Relaxed structures: In0.3125Ga0.6875As0.3125Sb0.6875/In0.25Al0.75As on InP(001)

Each layer is strained to the substrate's lattice, and an alloy is one quasirandom cell.

Bulk In0.3125Ga0.6875As0.3125Sb0.6875, strained in its (001) plane (5 As, 11 Ga, 5 In and 11 Sb atoms), relaxed in r2SCAN+rVV10:
32
Lattice="8.3226 0 0 0 8.3226 0 0 0 12.6034" pbc="T T T"
Ga 0.034 4.188 0.62
Ga 4.133 4.274 0.711
In 8.274 8.28 0.675
Ga 4.216 8.178 0.769
Sb 6.266 4.238 2.161
Sb 2.061 4.192 2.269
As 6.173 8.191 2.253
Sb 2.148 8.305 2.41
In 6.222 1.997 3.77
Ga 6.237 6.273 3.781
Ga 2.095 2.154 3.913
Ga 2.075 6.183 3.919
Sb 4.19 6.154 5.422
Sb 8.283 6.163 5.403
Sb 0.036 2.182 5.52
Sb 4.123 2.191 5.546
In 0.043 8.281 7.117
In 4.107 8.293 7.143
Ga 4.251 4.217 7.189
Ga 8.244 4.23 7.171
As 6.247 4.29 8.636
Sb 2.087 4.199 8.726
Sb 6.25 8.22 8.833
Sb 2.058 8.307 8.962
In 6.308 2.237 10.252
Ga 6.232 6.112 10.34
Ga 2.014 2.146 10.38
Ga 2.097 6.189 10.444
As 8.31 6.124 11.734
As 0.057 2.182 11.835
As 4.177 6.208 11.822
Sb 4.114 2.078 11.927

A superlattice of the two layers (17 Al, 30 As, 17 Ga, 14 In and 18 Sb atoms), relaxed in r2SCAN:
96
Lattice="8.3226 0 0 0 8.3226 0 0 0 35.8489" pbc="T T T"
Ga 4.191 4.16 0.739
Ga 8.297 4.165 0.677
In 8.252 8.317 0.829
Ga 4.242 8.302 0.854
Sb 2.07 4.144 2.248
Sb 6.259 4.221 2.272
As 6.156 8.223 2.376
Sb 2.167 0.033 2.476
In 6.229 2.004 3.893
Ga 2.096 6.161 3.891
Ga 6.212 6.282 3.851
Ga 2.092 2.185 3.985
Sb 8.309 6.156 5.403
Sb 4.164 6.148 5.469
Sb 0.052 2.186 5.6
Sb 4.11 2.2 5.622
In 0.062 8.257 7.143
Ga 4.249 4.226 7.244
Ga 8.252 4.25 7.206
In 4.089 8.286 7.19
As 6.256 4.297 8.663
Sb 2.083 4.204 8.762
Sb 6.259 8.216 8.848
Sb 2.049 8.305 9.011
In 6.315 2.237 10.268
Ga 2.007 2.153 10.409
Ga 6.24 6.111 10.363
Ga 2.091 6.182 10.473
As 8.311 6.109 11.76
As 4.179 6.201 11.818
Sb 4.114 2.083 11.936
As 0.057 2.199 11.863
Ga 0.048 4.193 13.276
Ga 4.124 4.283 13.32
Ga 4.218 8.165 13.348
In 8.275 8.279 13.265
Sb 6.248 4.25 14.771
As 6.169 8.181 14.816
Sb 2.089 4.213 14.925
Sb 2.154 8.283 14.968
In 6.19 1.98 16.318
Ga 6.221 6.295 16.37
Ga 2.14 2.103 16.474
Ga 2.093 6.233 16.567
Sb 0.038 2.156 17.992
Sb 8.254 6.183 17.991
Sb 4.135 2.071 18.141
Sb 4.223 6.25 18.071
In 8.285 0.01 19.689
Al 4.212 4.175 19.69
Al 8.265 4.165 19.665
Al 4.195 8.307 19.716
As 2.07 4.178 20.932
As 6.244 4.149 21.138
As 2.171 8.305 21.063
As 6.149 0.015 21.224
In 2.092 2.112 22.545
Al 6.23 6.23 22.527
Al 6.224 2.095 22.576
In 2.088 6.209 22.577
As 4.251 2.093 24.044
As 8.229 2.083 24.016
As 4.281 6.227 24.011
As 8.2 6.238 23.992
Al 8.276 8.307 25.349
Al 4.204 4.176 25.359
Al 8.27 4.174 25.352
Al 4.205 8.305 25.357
As 2.084 4.259 26.618
As 2.076 8.223 26.639
As 6.245 -0.001 26.772
As 6.229 4.16 26.754
In 2.096 2.091 28.105
Al 6.229 2.094 28.107
Al 2.092 6.227 28.095
Al 6.232 6.227 28.108
As 8.313 6.14 29.429
As 8.211 2.179 29.516
As 4.173 6.243 29.49
As 4.275 2.074 29.58
Al 4.199 4.177 30.882
Al 8.27 4.178 30.922
Al 4.214 8.302 30.899
In 8.255 8.3 30.918
As 2.182 0.01 32.229
As 2.094 4.149 32.154
As 6.207 4.183 32.35
As 6.126 8.303 32.458
In 2.121 6.227 33.734
In 2.133 2.093 33.776
Al 6.203 2.105 33.751
Al 6.203 6.217 33.787
As 8.217 2.14 35.148
As 8.241 6.181 35.143
As 4.283 2.06 35.29
As 4.243 6.248 35.276
